Relaxed point defects in Nd2Se3 (Pnma)

Each is one defect in a periodic cell, named by the atoms that it adds and removes. Nearby atoms may have rearranged, and its site needn't be the most stable one. Unless it was free, the lattice is the bulk crystal's, which may come from another functional.

One Se vacancy (Nd32Se47, charge +2), relaxed in r2SCAN:
79
Lattice="7.8461 -8.3946 0 7.8461 8.3946 0 0 0 16.3557" pbc="T T T"
Nd 5.745 -5.249 0.72
Nd 13.593 -1.052 0.719
Nd 5.739 -1.05 0.725
Nd 5.74 3.144 0.726
Se 8.812 -5.245 1.089
Se 8.791 -1.029 1.102
Se 8.79 3.123 1.102
Se 8.811 7.339 1.088
Se 3.971 -3.153 1.786
Se 11.818 -3.147 1.785
Se 3.95 1.047 1.773
Se 11.816 1.047 1.782
Nd 8.949 -3.134 3.309
Nd 1.122 1.047 3.306
Nd 8.961 1.046 3.33
Nd 8.949 5.226 3.308
Se 6.685 -5.241 3.587
Se 14.531 -1.058 3.586
Se 6.656 -1.027 3.6
Se 6.654 3.124 3.601
Se 10.594 -5.222 4.595
Se 2.746 -1.078 4.594
Se 10.622 -1.057 4.6
Se 10.622 3.152 4.602
Nd 5.021 -3.139 4.833
Nd 12.876 1.049 4.81
Nd 5.021 5.239 4.831
Nd 4.985 1.049 4.879
Se 7.987 -7.347 6.446
Se 7.888 -3.05 6.387
Se 7.986 1.048 6.372
Se 7.886 5.144 6.387
Se 4.96 -5.242 7.071
Se 12.805 -1.058 7.07
Se 4.781 -0.933 7.229
Se 4.781 3.023 7.232
Nd 9.567 -5.105 7.394
Nd 1.719 -1.195 7.392
Nd 9.783 -1.036 7.47
Nd 9.783 3.132 7.472
Nd 6.356 1.047 8.81
Nd 6.005 -3.13 8.896
Nd 13.91 1.046 8.889
Nd 6.005 5.225 8.896
Se 2.971 -3.146 9.304
Se 10.818 -3.149 9.303
Se 10.843 1.048 9.287
Se 7.917 -5.283 9.921
Se 7.915 7.376 9.922
Se 7.862 -1.109 9.98
Se 7.863 3.203 9.978
Se 4.864 1.047 11.4
Nd 10.685 -1.018 11.535
Nd 10.684 3.113 11.535
Nd 10.633 -5.102 11.661
Se 5.121 -3.195 11.75
Nd 2.79 -1.199 11.66
Se 12.978 1.049 11.75
Se 5.12 5.289 11.749
Se 1.184 1.046 12.715
Se 8.977 -3.073 12.812
Se 8.973 1.047 12.761
Se 8.977 5.169 12.813
Nd 6.682 -1.029 12.986
Nd 6.682 3.126 12.987
Nd 6.744 -5.26 13.065
Nd 14.589 -1.038 13.064
Se 3.847 -1.07 14.533
Se 3.846 3.163 14.531
Se 11.713 -1.036 14.573
Se 11.712 3.131 14.573
Se 6.891 -7.347 15.25
Se 6.799 1.047 15.198
Se 6.849 -3.134 15.251
Se 6.849 5.227 15.251
Nd 2.079 1.047 15.626
Nd 9.909 1.048 15.619
Nd 9.918 -3.125 15.66
Nd 9.917 5.221 15.66

One Nd vacancy (Nd31Se48, charge -3), relaxed in r2SCAN:
79
Lattice="7.8461 -8.3946 0 7.8461 8.3946 0 0 0 16.3557" pbc="T T T"
Nd 5.768 -1.034 0.715
Nd 5.768 3.135 0.715
Nd 5.822 -5.236 0.763
Nd 13.667 -1.057 0.762
Se 8.822 -5.154 1.058
Se 8.829 -1.03 1.099
Se 8.831 3.131 1.096
Se 8.819 7.255 1.058
Se 11.837 -3.151 1.715
Se 3.99 -3.143 1.717
Se 4.058 1.051 1.73
Se 11.866 1.051 1.77
Nd 8.938 -3.232 3.327
Nd 8.941 5.331 3.326
Nd 8.938 1.049 3.353
Se 6.631 -5.138 3.593
Se 14.477 -1.155 3.592
Se 6.663 -1.026 3.586
Se 6.664 3.127 3.585
Se 10.577 -5.201 4.598
Se 2.729 -1.09 4.599
Se 10.585 -1.039 4.587
Se 10.584 3.14 4.586
Nd 4.877 1.052 4.749
Nd 4.967 -3.108 4.828
Nd 13.009 1.052 4.769
Nd 4.968 5.212 4.828
Se 7.894 -3.126 6.445
Se 7.923 1.05 6.42
Se 7.892 5.228 6.445
Se 7.856 -7.345 6.538
Se 12.734 -1.056 7.072
Se 4.898 -1.015 7.084
Se 4.896 3.114 7.083
Se 12.732 3.156 7.071
Nd 9.671 -5.259 7.417
Nd 1.826 -1.036 7.418
Nd 9.698 -1.046 7.445
Nd 9.697 3.147 7.444
Nd 6.004 -3.141 8.869
Nd 6.004 1.052 8.876
Nd 13.877 1.053 8.882
Nd 6.004 5.237 8.87
Se 10.795 -3.157 9.281
Se 2.949 -3.136 9.281
Se 2.941 1.051 9.3
Se 10.805 1.051 9.29
Se 7.779 -5.228 10.002
Se 7.793 -1.045 9.963
Se 7.798 3.146 9.966
Se 7.774 7.329 9.999
Nd 10.657 -5.256 11.524
Nd 10.672 -1.052 11.512
Nd 2.806 -1.04 11.524
Nd 10.677 3.151 11.513
Se 5.095 -3.14 11.745
Se 5.098 1.048 11.747
Se 5.094 5.246 11.745
Se 12.947 1.049 11.762
Se 9.022 -3.141 12.765
Se 1.181 1.053 12.831
Se 9.036 1.053 12.769
Se 9.022 5.238 12.764
Nd 6.741 -5.245 13.035
Nd 6.741 -1.045 13.017
Nd 14.592 -1.047 13.034
Nd 6.736 3.148 13.015
Se 11.732 -1.042 14.548
Se 3.853 -1.023 14.559
Se 3.848 3.122 14.563
Se 11.728 3.144 14.553
Se 6.86 -3.122 15.211
Se 6.904 1.05 15.216
Se 6.86 5.222 15.211
Se 6.87 -7.344 15.265
Nd 9.922 -3.148 15.637
Nd 9.962 1.048 15.642
Nd 9.921 5.256 15.636
Nd 2.045 1.048 15.804

One Nd vacancy (Nd31Se48, charge -2, atomic moments summing to 0.7 μB), relaxed in r2SCAN:
79
Lattice="7.8461 -8.3946 0 7.8461 8.3946 0 0 0 16.3557" pbc="T T T"
Nd 5.772 -1.029 0.715
Nd 5.773 3.135 0.713
Nd 5.801 -5.232 0.775
Nd 13.655 -1.058 0.765
Se 8.836 -5.153 1.049
Se 8.829 -1.04 1.093
Se 8.826 3.138 1.098
Se 8.837 7.264 1.055
Se 11.823 -3.156 1.727
Se 3.976 -3.133 1.73
Se 4.05 1.053 1.732
Se 11.856 1.048 1.774
Nd 8.934 -3.204 3.347
Nd 8.936 5.306 3.345
Nd 8.932 1.05 3.36
Se 6.639 -5.135 3.584
Se 14.481 -1.164 3.579
Se 6.659 -1.023 3.581
Se 6.657 3.125 3.583
Se 10.57 -5.212 4.58
Se 2.726 -1.087 4.587
Se 10.587 -1.036 4.584
Se 10.587 3.135 4.586
Nd 4.963 -3.109 4.824
Nd 4.878 1.051 4.756
Nd 13.014 1.051 4.774
Nd 4.961 5.211 4.825
Se 7.89 -3.126 6.435
Se 7.915 1.051 6.417
Se 7.89 5.223 6.439
Se 7.852 -7.349 6.529
Se 12.733 -1.056 7.063
Se 4.888 -1.014 7.069
Se 4.884 3.118 7.068
Se 12.734 3.158 7.068
Nd 9.657 -5.258 7.419
Nd 1.814 -1.036 7.422
Nd 9.692 -1.045 7.446
Nd 9.696 3.145 7.447
Nd 6.002 -3.138 8.869
Nd 6.001 1.047 8.874
Nd 13.874 1.047 8.88
Nd 6.002 5.243 8.871
Se 10.795 -3.16 9.279
Se 2.948 -3.136 9.283
Se 2.936 1.049 9.299
Se 10.806 1.049 9.289
Se 7.776 -5.228 9.993
Se 7.791 -1.043 9.963
Se 7.785 3.146 9.96
Se 7.779 7.33 10.001
Nd 10.652 -5.253 11.52
Nd 10.679 -1.051 11.505
Nd 2.813 -1.043 11.521
Nd 10.674 3.147 11.506
Se 5.097 -3.144 11.745
Se 5.097 1.053 11.746
Se 5.094 5.241 11.748
Se 12.95 1.054 11.763
Se 9.024 -3.132 12.774
Se 1.18 1.046 12.845
Se 9.04 1.048 12.772
Se 9.023 5.238 12.771
Nd 6.749 -5.245 13.023
Nd 6.74 -1.041 13.011
Nd 14.591 -1.048 13.022
Nd 6.746 3.147 13.01
Se 3.869 -1.038 14.563
Se 11.747 -1.032 14.561
Se 3.873 3.132 14.561
Se 11.748 3.14 14.558
Se 6.856 -3.139 15.23
Se 6.905 1.049 15.223
Se 6.864 5.237 15.227
Se 6.857 -7.337 15.281
Nd 9.948 -3.14 15.632
Nd 9.962 1.054 15.65
Nd 9.937 5.239 15.638
Nd 2.077 1.051 15.802

One interstitial Se atom (Nd32Se49, charge -2), relaxed in r2SCAN:
81
Lattice="7.8461 -8.3946 0 7.8461 8.3946 0 0 0 16.3557" pbc="T T T"
Nd 5.725 -5.264 0.725
Nd 5.726 -1.028 0.725
Nd 13.548 -1.029 0.729
Nd 5.708 3.132 0.73
Se 8.739 -5.265 1.073
Se 1.025 -0.974 1.052
Se 8.741 -1.026 1.072
Se 8.871 3.077 1.054
Se 11.507 -3.15 1.726
Se 3.928 1.028 1.748
Se 11.77 1.076 1.748
Se 3.988 -3.146 1.781
Se 6.687 5.252 2.22
Nd 8.916 -3.149 3.316
Nd 8.956 0.989 3.297
Nd 1.109 1.11 3.293
Nd 9.17 5.247 3.34
Se 6.658 -5.181 3.607
Se 6.659 -1.114 3.606
Se 14.53 -0.566 3.649
Se 6.683 2.67 3.647
Se 10.607 -5.221 4.618
Se 10.606 -1.075 4.618
Se 2.754 -1.003 4.646
Se 10.603 3.104 4.646
Nd 5.138 5.249 4.592
Nd 5.047 -3.147 4.907
Nd 4.976 0.969 4.952
Nd 12.822 1.13 4.956
Se 7.914 5.247 6.339
Se 7.924 -7.293 6.524
Se 7.9 -3.148 6.463
Se 7.926 0.999 6.52
Se 12.764 -1.047 7.072
Se 4.921 3.146 7.071
Se 4.882 -5.21 7.16
Se 4.882 -1.085 7.157
Nd 9.717 -5.229 7.474
Nd 9.716 -1.067 7.473
Nd 1.808 -1.043 7.494
Nd 9.656 3.145 7.494
Nd 5.982 5.249 8.842
Nd 6.034 -3.145 8.947
Nd 13.872 1.04 8.913
Nd 6.027 1.055 8.91
Se 2.946 -3.146 9.309
Se 10.795 -3.148 9.302
Se 10.809 1.047 9.3
Se 2.964 1.054 9.301
Se 7.795 -5.252 10.004
Se 7.801 -1.041 10.006
Se 7.784 3.173 9.964
Se 7.786 7.321 9.967
Nd 10.66 -5.248 11.535
Nd 2.827 -1.05 11.528
Nd 10.663 -1.049 11.535
Nd 10.668 3.149 11.529
Se 5.099 5.246 11.717
Se 5.091 -3.148 11.773
Se 12.94 1.049 11.768
Se 5.096 1.058 11.766
Se 8.988 -3.145 12.768
Se 1.161 1.036 12.764
Se 9.008 1.061 12.764
Se 9.032 5.251 12.771
Nd 6.733 -5.251 13.036
Nd 14.582 -1.064 13.022
Nd 6.73 -1.04 13.035
Nd 6.741 3.167 13.023
Se 11.686 -1.075 14.544
Se 3.843 3.177 14.541
Se 3.855 -1.063 14.558
Se 11.704 3.166 14.557
Se 6.833 -3.147 15.25
Se 6.858 1.049 15.231
Se 14.704 1.053 15.233
Se 6.837 5.25 15.164
Nd 9.869 -3.147 15.642
Nd 2.086 1.055 15.625
Nd 9.93 1.053 15.625
Nd 9.874 5.247 15.663

One interstitial Se atom (Nd32Se49, charge -1, atomic moments summing to 0.7 μB), loosely relaxed in r2SCAN:
81
Lattice="7.8461 -8.3946 0 7.8461 8.3946 0 0 0 16.3557" pbc="T T T"
Nd 5.733 -5.274 0.714
Nd 13.538 -1.068 0.701
Nd 5.733 -1.023 0.714
Nd 5.691 3.164 0.698
Se 8.745 -5.268 1.066
Se 1.003 -1.016 1.071
Se 8.743 -1.027 1.066
Se 8.851 3.113 1.066
Se 11.526 -3.147 1.692
Se 3.932 1.043 1.742
Se 11.777 1.056 1.74
Se 4.017 -3.148 1.781
Se 6.684 5.238 2.47
Nd 8.925 -3.148 3.298
Nd 8.984 0.986 3.286
Nd 1.132 1.112 3.289
Nd 9.272 5.247 3.36
Se 6.671 -5.201 3.598
Se 6.671 -1.09 3.598
Se 14.535 -0.631 3.607
Se 6.698 2.737 3.612
Se 10.611 -5.213 4.617
Se 10.611 -1.081 4.619
Se 2.786 -0.982 4.649
Se 10.633 3.083 4.649
Nd 5.076 5.253 4.783
Nd 5.088 -3.145 4.913
Nd 4.992 0.98 4.934
Nd 12.839 1.125 4.938
Se 7.919 5.25 6.344
Se 7.893 -3.145 6.441
Se 7.91 -7.315 6.47
Se 7.909 1.024 6.468
Se 4.891 -1.075 7.15
Se 12.755 -1.046 7.086
Se 4.908 3.149 7.083
Se 4.889 -5.215 7.15
Nd 9.693 -5.235 7.473
Nd 9.692 -1.057 7.473
Nd 1.814 -1.044 7.495
Nd 9.66 3.148 7.494
Nd 6.027 -3.148 8.946
Nd 13.868 1.05 8.913
Nd 6.021 1.059 8.911
Nd 5.994 5.246 8.875
Se 2.943 -3.144 9.305
Se 10.793 -3.145 9.29
Se 10.801 1.049 9.291
Se 2.955 1.055 9.292
Se 7.797 -5.254 9.99
Se 7.793 -1.037 9.986
Se 7.791 3.167 9.967
Se 7.785 7.33 9.965
Nd 10.654 -5.247 11.525
Nd 2.814 -1.05 11.528
Nd 10.649 -1.048 11.524
Nd 10.665 3.149 11.527
Se 5.087 5.25 11.73
Se 5.086 -3.145 11.771
Se 12.932 1.047 11.761
Se 5.086 1.051 11.761
Se 8.977 -3.148 12.75
Se 1.153 1.045 12.768
Se 9 1.061 12.766
Se 9.017 5.247 12.774
Nd 6.722 -5.251 13.033
Nd 14.576 -1.057 13.018
Nd 6.726 -1.041 13.033
Nd 6.727 3.161 13.016
Se 11.682 -1.068 14.54
Se 3.83 3.165 14.544
Se 3.86 -1.055 14.56
Se 11.701 3.156 14.562
Se 6.828 -3.148 15.246
Se 14.694 1.028 15.24
Se 6.848 1.069 15.238
Se 6.837 5.245 15.189
Nd 9.861 -3.146 15.618
Nd 2.072 1.04 15.627
Nd 9.92 1.054 15.624
Nd 9.891 5.25 15.65

One interstitial Nd atom (Nd33Se48, charge +3), loosely relaxed in r2SCAN:
81
Lattice="7.8461 -8.3946 0 7.8461 8.3946 0 0 0 16.3557" pbc="T T T"
Nd 14.248 -1.06 0.442
Nd 5.856 -5.157 0.645
Nd 5.857 3.056 0.643
Nd 5.701 -1.054 0.722
Se 8.811 -5.291 1.138
Se 8.745 -1.049 1.137
Se 8.809 3.197 1.136
Se 1.272 -1.05 1.155
Se 4.024 -3.146 1.792
Se 4.027 1.046 1.789
Se 11.758 -3.681 1.902
Se 11.743 1.599 1.912
Nd 11.389 -1.043 1.955
Se 14.303 -1.045 3.404
Nd 1.077 1.051 3.383
Nd 8.92 5.245 3.382
Nd 8.786 -3.297 3.49
Nd 8.792 1.2 3.489
Se 6.632 -5.266 3.591
Se 6.647 -1.046 3.601
Se 6.633 3.165 3.591
Se 2.708 -1.05 4.622
Se 10.521 -1.051 4.628
Se 10.557 -5.298 4.682
Se 10.557 3.208 4.684
Nd 4.989 -3.118 4.873
Nd 4.985 1.025 4.872
Nd 12.881 1.135 4.983
Nd 5.039 5.165 4.982
Se 7.849 -7.372 6.393
Se 7.883 -3.158 6.418
Se 7.88 1.06 6.416
Se 7.851 5.276 6.393
Se 4.886 -1.048 7.084
Se 12.699 -1.049 7.081
Se 4.879 3.129 7.119
Se 12.724 3.167 7.12
Nd 9.647 -5.276 7.507
Nd 1.828 -1.047 7.477
Nd 9.628 -1.047 7.529
Nd 9.646 3.177 7.508
Nd 6.006 -3.146 8.9
Nd 6.003 1.048 8.9
Nd 13.854 1.049 8.924
Nd 6.005 5.248 8.923
Se 10.799 -3.162 9.273
Se 2.955 -3.139 9.283
Se 2.954 1.043 9.285
Se 10.8 1.065 9.273
Se 7.808 7.345 9.947
Se 7.786 -5.252 9.976
Se 7.812 -1.049 9.951
Se 7.786 3.155 9.974
Nd 10.666 -1.049 11.408
Nd 10.711 -5.25 11.501
Nd 2.887 -1.05 11.488
Nd 10.712 3.149 11.5
Se 5.126 -3.147 11.747
Se 5.126 1.048 11.748
Se 12.939 0.992 11.805
Se 5.093 5.305 11.804
Se 9.101 5.241 12.75
Se 9.081 -3.124 12.763
Se 9.082 1.027 12.762
Se 1.253 1.056 12.753
Nd 6.796 -5.231 12.93
Nd 6.797 3.133 12.924
Nd 6.89 7.347 12.862
Nd 6.794 -1.05 12.986
Se 3.923 -1.048 14.555
Se 11.774 3.122 14.563
Se 3.927 3.173 14.563
Se 11.746 -1.046 15.133
Se 6.982 -7.3 15.168
Se 6.903 -3.117 15.211
Se 6.902 1.013 15.209
Se 6.985 5.193 15.16
Nd 9.882 -3.259 15.602
Nd 2.197 1.061 15.613
Nd 9.88 1.161 15.602
Nd 10.047 5.237 15.61

Se in place of one Nd atom (Nd31Se49, charge +1), loosely relaxed in r2SCAN:
80
Lattice="7.8461 -8.3946 0 7.8461 8.3946 0 0 0 16.3557" pbc="T T T"
Nd 5.717 -5.266 0.694
Nd 5.816 -1.07 0.74
Nd 13.564 -1.038 0.693
Nd 5.816 3.154 0.743
Se 8.76 -5.278 1.074
Se 8.821 -1.058 1.136
Se 8.821 3.147 1.136
Se 8.765 7.374 1.068
Se 3.833 1.039 1.417
Se 11.813 -3.19 1.773
Se 3.966 -3.116 1.777
Se 11.8 1.045 1.806
Nd 1.058 1.046 3.239
Nd 8.953 -3.192 3.342
Nd 8.954 5.28 3.342
Nd 8.953 1.044 3.367
Se 6.657 -5.238 3.568
Se 14.507 -1.069 3.565
Se 6.635 -0.993 3.597
Se 6.637 3.082 3.596
Se 10.628 -5.319 4.569
Se 10.595 -1.07 4.613
Se 2.783 -0.986 4.57
Se 10.596 3.156 4.613
Nd 5.024 -3.144 4.846
Nd 12.877 1.046 4.845
Nd 5.024 5.234 4.844
Nd 5.057 1.043 5.028
Se 7.888 -7.349 6.393
Se 7.905 -3.148 6.406
Se 7.9 1.044 6.439
Se 7.907 5.237 6.402
Se 4.904 -5.242 7.082
Se 4.891 -1.075 7.132
Se 12.751 -1.062 7.08
Se 4.895 3.164 7.128
Nd 9.667 -5.256 7.439
Nd 1.816 -1.049 7.443
Nd 9.702 -1.053 7.477
Nd 9.701 3.143 7.476
Nd 6.019 -3.168 8.924
Nd 6.034 1.044 8.931
Nd 13.85 1.044 8.885
Nd 6.019 5.26 8.926
Se 2.954 -3.153 9.289
Se 10.8 -3.152 9.287
Se 2.944 1.048 9.27
Se 10.804 1.045 9.297
Se 7.794 -5.273 9.998
Se 7.811 -1.067 9.983
Se 7.807 3.156 9.982
Se 7.795 7.361 9.995
Nd 10.641 -5.262 11.454
Nd 10.683 -1.077 11.532
Nd 2.796 -1.044 11.456
Nd 10.68 3.166 11.533
Se 5.08 -3.095 11.814
Se 5.098 1.044 11.768
Se 12.946 1.045 11.759
Se 5.081 5.188 11.813
Se 9.025 -3.197 12.814
Se 9.066 1.045 12.782
Se 9.021 5.291 12.815
Se 1.268 1.048 12.922
Nd 6.832 -1.03 12.966
Nd 6.828 3.122 12.968
Nd 6.731 -5.271 13.069
Nd 14.575 -1.029 13.072
Se 11.639 -1.136 14.588
Se 3.836 -0.937 14.599
Se 3.837 3.02 14.6
Se 11.638 3.228 14.585
Se 6.776 -3.096 15.232
Se 6.895 1.043 15.244
Se 14.567 1.047 15.229
Se 6.774 5.182 15.234
Se 2.632 1.038 15.442
Nd 9.812 -3.192 15.716
Nd 9.954 1.046 15.651
Nd 9.809 5.28 15.717

Se in place of one Nd atom (Nd31Se49, charge +3), loosely relaxed in r2SCAN:
80
Lattice="7.8461 -8.3946 0 7.8461 8.3946 0 0 0 16.3557" pbc="T T T"
Nd 5.677 -5.209 0.725
Nd 5.834 -1.065 0.718
Nd 13.522 -1.083 0.723
Nd 5.835 3.164 0.724
Se 8.718 -5.431 0.91
Se 0.877 -0.855 0.892
Se 8.83 -1.075 1.124
Se 8.839 3.172 1.126
Se 3.855 1.046 1.448
Se 11.776 -3.223 1.763
Se 3.932 -3.074 1.773
Se 11.81 1.049 1.804
Nd 1.081 1.046 3.247
Nd 8.963 -3.157 3.365
Nd 8.958 1.041 3.377
Nd 8.963 5.244 3.375
Se 6.696 -5.215 3.538
Se 14.545 -1.095 3.536
Se 6.648 -0.985 3.581
Se 6.649 3.084 3.581
Se 10.63 -5.308 4.542
Se 2.788 -0.996 4.544
Se 10.62 -1.068 4.6
Se 10.624 3.153 4.611
Nd 5.042 -3.129 4.841
Nd 12.911 1.042 4.836
Nd 5.038 5.227 4.849
Nd 5.07 1.05 5.017
Se 7.897 -7.352 6.369
Se 7.913 -3.147 6.385
Se 7.912 1.042 6.43
Se 7.918 5.233 6.389
Se 4.936 -5.229 7.073
Se 4.901 -1.063 7.116
Se 12.772 -1.061 7.069
Se 4.897 3.159 7.112
Nd 9.675 -5.254 7.437
Nd 1.831 -1.046 7.434
Nd 9.709 -1.055 7.459
Nd 9.703 3.148 7.463
Nd 6.023 -3.146 8.915
Nd 6.032 1.048 8.934
Nd 13.881 1.047 8.865
Nd 6.023 5.248 8.918
Se 10.805 -3.158 9.279
Se 2.946 -3.148 9.283
Se 2.926 1.044 9.283
Se 10.818 1.045 9.289
Se 7.806 -5.253 10.002
Se 7.823 -1.053 9.974
Se 7.818 3.151 9.977
Se 7.807 7.351 10.011
Nd 10.631 -5.267 11.475
Nd 10.679 -1.069 11.487
Nd 2.78 -1.033 11.478
Nd 10.676 3.147 11.498
Se 12.952 1.048 11.727
Se 5.065 -3.071 11.795
Se 5.084 1.051 11.767
Se 5.068 5.171 11.802
Se 9.056 -3.156 12.821
Se 9.066 1.043 12.776
Se 9.057 5.249 12.831
Nd 6.736 -5.202 12.985
Nd 14.58 -1.089 12.99
Nd 6.828 -1.011 12.963
Se 1.195 1.048 13.035
Nd 6.828 3.114 12.964
Se 11.679 -1.082 14.573
Se 3.854 -0.931 14.605
Se 3.854 3.024 14.606
Se 11.693 3.168 14.566
Se 14.343 1.057 15.142
Se 6.784 -3.113 15.221
Se 6.902 1.052 15.246
Se 6.786 5.213 15.227
Se 2.656 1.05 15.538
Nd 9.837 -3.211 15.715
Nd 9.927 1.047 15.665
Nd 9.832 5.312 15.722

Se in place of one Nd atom (Nd31Se49, charge -1), loosely relaxed in r2SCAN:
80
Lattice="7.8461 -8.3946 0 7.8461 8.3946 0 0 0 16.3557" pbc="T T T"
Nd 13.556 -1.058 0.746
Nd 5.681 3.107 0.697
Nd 5.779 -5.185 0.758
Nd 5.726 -1 0.778
Se 8.78 -5.205 1.129
Se 0.911 -0.971 1.137
Se 8.815 -1.048 1.1
Se 8.796 3.159 1.093
Se 11.818 -3.159 1.797
Se 3.955 -3.123 1.793
Se 11.838 1.081 1.795
Se 4.022 1.053 1.936
Nd 8.934 -3.159 3.312
Nd 8.954 1.046 3.323
Nd 1.154 1.112 3.275
Nd 8.956 5.234 3.342
Se 6.657 -5.239 3.626
Se 6.695 -1.077 3.608
Se 14.542 -1.052 3.589
Se 6.689 3.173 3.579
Se 10.596 -5.208 4.644
Se 2.736 -1.05 4.616
Se 10.603 -1.043 4.609
Se 10.596 3.143 4.616
Nd 5.033 1.054 4.816
Nd 5.033 5.247 4.848
Nd 5.012 -3.141 4.861
Nd 12.887 1.047 4.85
Se 7.917 -7.333 6.416
Se 7.912 -3.149 6.445
Se 7.919 1.039 6.406
Se 7.921 5.245 6.406
Se 4.894 -1.055 7.087
Se 12.757 -1.047 7.082
Se 4.907 3.144 7.086
Se 12.741 3.14 7.093
Nd 9.698 -5.248 7.502
Nd 9.702 -1.053 7.483
Nd 1.841 -1.038 7.475
Nd 9.681 3.138 7.48
Nd 6.036 -3.151 8.895
Nd 6.025 1.044 8.889
Nd 13.88 1.045 8.903
Nd 6.036 5.247 8.884
Se 2.974 -3.161 9.288
Se 10.822 -3.147 9.313
Se 10.821 1.045 9.301
Se 2.97 1.06 9.317
Se 7.824 7.338 9.94
Se 7.801 -5.258 10.003
Se 7.812 -1.05 9.965
Se 7.798 3.14 9.951
Nd 2.846 -1.081 11.49
Nd 10.709 -1.039 11.548
Nd 10.687 3.131 11.531
Nd 10.768 -5.197 11.602
Se 5.155 5.314 11.742
Se 5.114 -3.124 11.762
Se 5.124 1.03 11.753
Se 12.975 1.043 11.774
Se 1.154 1.075 12.7
Se 9.029 -3.14 12.787
Se 9.033 1.059 12.795
Se 9.017 5.21 12.756
Nd 6.732 -5.213 13.037
Nd 6.797 -1.022 13.018
Nd 14.673 -1.049 13.108
Nd 6.7 3.17 13.075
Se 3.803 -1.024 14.545
Se 3.933 3.155 14.495
Se 11.698 -1.059 14.607
Se 11.712 3.174 14.598
Se 1.456 0.143 15.082
Se 6.823 -3.09 15.246
Se 14.648 1.078 15.243
Se 6.865 1.028 15.259
Se 6.867 5.26 15.288
Nd 9.951 -3.273 15.635
Nd 9.862 5.338 15.622
Nd 9.937 1.053 15.659

Se in place of one Nd atom (Nd31Se49, charge -3), loosely relaxed in r2SCAN:
80
Lattice="7.8461 -8.3946 0 7.8461 8.3946 0 0 0 16.3557" pbc="T T T"
Nd 5.724 3.132 0.647
Nd 5.817 -5.234 0.736
Nd 5.759 -1.038 0.674
Nd 13.653 -1.038 0.744
Se 8.829 -5.139 1.014
Se 8.827 -1.015 1.035
Se 8.807 3.096 0.996
Se 8.833 7.248 1.037
Se 4.001 -3.153 1.654
Se 11.826 -3.131 1.673
Se 4.086 1.045 1.699
Se 11.841 1.06 1.735
Nd 8.802 5.191 3.117
Nd 8.956 -3.174 3.228
Nd 8.993 1.047 3.295
Se 6.696 -1.043 3.55
Se 6.678 3.186 3.523
Se 6.721 -5.233 3.554
Se 14.505 -1.125 3.577
Se 10.589 3.159 4.53
Se 10.629 -5.016 4.578
Se 10.594 -1.026 4.559
Se 2.704 -1.804 4.798
Se 2.349 0.571 4.771
Nd 5.104 1.118 4.806
Nd 12.985 1.051 4.795
Nd 5.198 -3.221 4.874
Nd 5.012 5.285 4.876
Se 7.889 -3.139 6.439
Se 7.941 1.084 6.382
Se 7.768 5.262 6.497
Se 7.62 -7.256 6.678
Se 4.925 -0.989 7.077
Se 12.663 -1.026 7.1
Se 4.892 3.126 7.095
Se 12.663 3.184 7.095
Nd 9.667 -5.296 7.37
Nd 9.667 -1.034 7.43
Nd 1.727 -0.933 7.412
Nd 9.655 3.232 7.399
Nd 5.971 -3.11 8.872
Nd 5.989 1.062 8.879
Nd 5.961 5.261 8.886
Nd 13.757 1.082 8.961
Se 10.747 -3.171 9.252
Se 2.906 -3.07 9.251
Se 2.911 1.075 9.291
Se 10.727 1.092 9.275
Se 7.728 -5.214 10.014
Se 7.781 -1.033 9.95
Se 7.766 3.173 9.96
Se 7.727 7.369 10.014
Nd 10.615 -5.242 11.497
Nd 2.779 -1.019 11.5
Nd 10.641 -1.037 11.483
Nd 10.632 3.178 11.479
Se 5.055 -3.129 11.729
Se 5.071 1.066 11.726
Se 5.045 5.255 11.746
Se 12.875 1.064 11.804
Se 9 -3.118 12.734
Se 9.009 1.063 12.73
Se 8.995 5.261 12.737
Se 1.158 1.065 12.824
Nd 6.721 -5.233 13.004
Nd 6.714 -1.035 12.984
Nd 14.56 -1.034 13.017
Nd 6.718 3.162 12.985
Se 3.844 -1.006 14.525
Se 11.722 -1.045 14.526
Se 3.843 3.128 14.528
Se 11.722 3.155 14.517
Se 6.849 -3.122 15.176
Se 6.886 1.047 15.171
Se 6.854 5.241 15.19
Se 6.864 -7.341 15.254
Nd 9.914 -3.143 15.587
Nd 9.958 1.047 15.57
Nd 9.939 5.261 15.579
Nd 2.046 1.059 15.779
